Relaxed structures from a DFT study of cyclo[CH2CH2CHCHCH] adsorbed on Al/Ir-terminated IrAl(110)

They can include metastable forms and reference structures, such as a clean host or a free molecule. Learned potentials proposed many of the starting structures, and made any amorphous part.

A slab (Al32C5H7Ir32), relaxed in rev-vdW-DF2 with the first 32 atoms held:
76
Lattice="10.4141 0 0 -3.4714 9.8185 0 0 0 22.5" pbc="T T F"
Ir 0.868 1.227 6
Al 3.471 1.227 6
Ir 6.075 1.227 6
Al 8.678 1.227 6
Al 0 3.682 6
Ir 2.603 3.682 6
Al 5.207 3.682 6
Ir 7.81 3.682 6
Ir -0.868 6.136 6
Al 1.736 6.136 6
Ir 4.339 6.136 6
Al 6.943 6.136 6
Al -1.736 8.591 6
Ir 0.868 8.591 6
Al 3.471 8.591 6
Ir 6.075 8.591 6
Al 0 0 8.126
Ir 2.603 0 8.126
Al 5.207 0 8.126
Ir 7.81 0 8.126
Ir -0.868 2.455 8.126
Al 1.736 2.455 8.126
Ir 4.339 2.455 8.126
Al 6.943 2.455 8.126
Al -1.736 4.909 8.126
Ir 0.868 4.909 8.126
Al 3.471 4.909 8.126
Ir 6.075 4.909 8.126
Ir -2.603 7.364 8.126
Al 0 7.364 8.126
Ir 2.603 7.364 8.126
Al 5.207 7.364 8.126
Ir 0.902 1.211 10.204
Ir 6.071 1.23 10.197
Ir 2.609 3.678 10.196
Ir 7.807 3.685 10.199
Ir 4.346 6.134 10.197
Ir -0.909 6.155 10.226
Ir 0.842 8.616 10.2
Ir 6.114 8.564 10.222
Al 3.483 1.239 10.309
Al 8.675 1.229 10.279
Al -0.001 3.677 10.255
Al 5.207 3.68 10.261
Al 1.737 6.134 10.276
Al 6.934 6.129 10.323
Al -1.731 8.59 10.319
Al 3.47 8.592 10.251
Ir -0.844 2.471 12.273
Ir 4.363 2.49 12.296
Ir 0.851 4.878 12.266
Ir 6.04 4.859 12.295
Ir 2.623 7.389 12.265
Ir 4.316 9.786 12.268
Al 10.344 0.045 12.388
Al 0.075 7.329 12.395
Ir -0.873 9.762 12.43
Al 5.199 0.023 12.511
Al 1.762 2.446 12.497
Al 6.972 2.425 12.536
Al 3.438 4.926 12.533
Al 8.655 4.886 12.487
Al 5.199 7.329 12.475
Ir -2.572 7.39 12.489
C -2.578 8.536 14.44
C -1.371 9.427 14.531
H -0.091 6.509 14.682
C -2.214 7.166 14.675
H 6.847 8.923 14.722
H 1.875 0.582 14.984
H 7.459 6.461 15.059
H 0.683 8.771 15.12
C -0.804 7.127 15.264
C -0.372 8.611 15.383
H -0.833 6.643 16.255
H -0.488 8.932 16.434

A slab (Al32C5H7Ir32), relaxed in rev-vdW-DF2 with the first 32 atoms held:
76
Lattice="10.4141 0 0 -3.4714 9.8185 0 0 0 22.5" pbc="T T F"
Ir 0.868 1.227 6
Al 3.471 1.227 6
Ir 6.075 1.227 6
Al 8.678 1.227 6
Al 0 3.682 6
Ir 2.603 3.682 6
Al 5.207 3.682 6
Ir 7.81 3.682 6
Ir -0.868 6.136 6
Al 1.736 6.136 6
Ir 4.339 6.136 6
Al 6.943 6.136 6
Al -1.736 8.591 6
Ir 0.868 8.591 6
Al 3.471 8.591 6
Ir 6.075 8.591 6
Al 0 0 8.126
Ir 2.603 0 8.126
Al 5.207 0 8.126
Ir 7.81 0 8.126
Ir -0.868 2.455 8.126
Al 1.736 2.455 8.126
Ir 4.339 2.455 8.126
Al 6.943 2.455 8.126
Al -1.736 4.909 8.126
Ir 0.868 4.909 8.126
Al 3.471 4.909 8.126
Ir 6.075 4.909 8.126
Ir -2.603 7.364 8.126
Al 0 7.364 8.126
Ir 2.603 7.364 8.126
Al 5.207 7.364 8.126
Ir 0.864 1.231 10.197
Ir 6.079 1.222 10.196
Ir 2.571 3.698 10.2
Ir 7.816 3.679 10.196
Ir -0.842 6.11 10.204
Ir 4.308 6.17 10.226
Ir 0.906 8.564 10.222
Ir 6.071 8.594 10.198
Al 3.47 1.228 10.251
Al 8.68 1.229 10.261
Al -0.007 3.667 10.31
Al 5.21 3.682 10.276
Al 1.738 6.133 10.319
Al 6.946 6.139 10.255
Al -1.739 8.594 10.279
Al 3.475 8.602 10.322
Ir 2.626 0.034 12.268
Ir 7.846 0.05 12.295
Ir 4.321 2.429 12.265
Ir 9.521 2.42 12.297
Ir 6.098 4.937 12.266
Ir 7.802 7.336 12.273
Ir 0.919 4.934 12.43
Al 3.529 4.851 12.396
Al -0.067 7.415 12.387
Al 5.236 0.021 12.474
Al 1.711 2.456 12.512
Al 6.915 2.482 12.533
Al -1.719 4.887 12.497
Ir 2.589 7.327 12.488
Al 5.22 7.395 12.487
Al -3.434 9.801 12.536
C 1.502 6.957 14.437
C 1.063 5.522 14.53
H 4.241 5.287 14.687
C 2.915 7.071 14.675
H 0.807 7.761 14.717
H 0.07 5.41 14.982
H 2.366 3.805 15.125
H 3.331 8.005 15.056
C 3.42 5.756 15.267
C 2.164 4.854 15.386
H 3.865 5.946 16.258
H 1.821 4.859 16.437

A slab (Al32C5H7Ir32), relaxed in rev-vdW-DF2 with the first 32 atoms held:
76
Lattice="10.4141 0 0 -3.4714 9.8185 0 0 0 22.5" pbc="T T F"
Ir 0.868 1.227 6
Al 3.471 1.227 6
Ir 6.075 1.227 6
Al 8.678 1.227 6
Al 0 3.682 6
Ir 2.603 3.682 6
Al 5.207 3.682 6
Ir 7.81 3.682 6
Ir -0.868 6.136 6
Al 1.736 6.136 6
Ir 4.339 6.136 6
Al 6.943 6.136 6
Al -1.736 8.591 6
Ir 0.868 8.591 6
Al 3.471 8.591 6
Ir 6.075 8.591 6
Al 0 0 8.126
Ir 2.603 0 8.126
Al 5.207 0 8.126
Ir 7.81 0 8.126
Ir -0.868 2.455 8.126
Al 1.736 2.455 8.126
Ir 4.339 2.455 8.126
Al 6.943 2.455 8.126
Al -1.736 4.909 8.126
Ir 0.868 4.909 8.126
Al 3.471 4.909 8.126
Ir 6.075 4.909 8.126
Ir -2.603 7.364 8.126
Al 0 7.364 8.126
Ir 2.603 7.364 8.126
Al 5.207 7.364 8.126
Ir 0.868 1.227 10.191
Ir 6.074 1.227 10.193
Ir 2.608 3.677 10.195
Ir -0.869 6.138 10.193
Ir 0.87 8.587 10.193
Ir 6.081 8.592 10.192
Al 3.464 1.212 10.255
Al 8.68 1.231 10.267
Al 0.001 3.68 10.268
Al 5.196 3.667 10.303
Ir 7.746 3.729 10.266
Al 1.739 6.138 10.27
Ir 4.399 6.091 10.262
Al 6.947 6.147 10.317
Al -1.727 8.6 10.259
Al 3.471 8.59 10.267
Ir 7.811 0.009 12.277
Ir 4.312 2.391 12.268
Ir 9.541 2.456 12.264
Ir 0.879 4.906 12.28
Ir -2.564 7.411 12.279
Ir 2.618 7.36 12.268
Ir -0.867 9.815 12.279
Al 6.938 2.392 12.431
Al -1.656 4.937 12.409
Al 3.421 4.878 12.424
Al 5.215 7.449 12.396
Al 0.006 0.032 12.544
Al 1.707 2.437 12.535
Al 1.737 9.778 12.54
Al 0.033 7.373 12.55
Ir 6.088 4.902 12.659
C 7.098 4.476 14.666
C 4.891 5.039 14.654
C 6.212 5.612 14.671
H 4.012 5.688 14.742
H 4.312 2.921 14.835
H 8.18 4.606 14.789
H 6.49 6.653 14.837
H 6.643 2.325 14.975
C 4.922 3.686 15.346
C 6.423 3.323 15.391
H 6.797 3.304 16.43
H 4.509 3.804 16.364
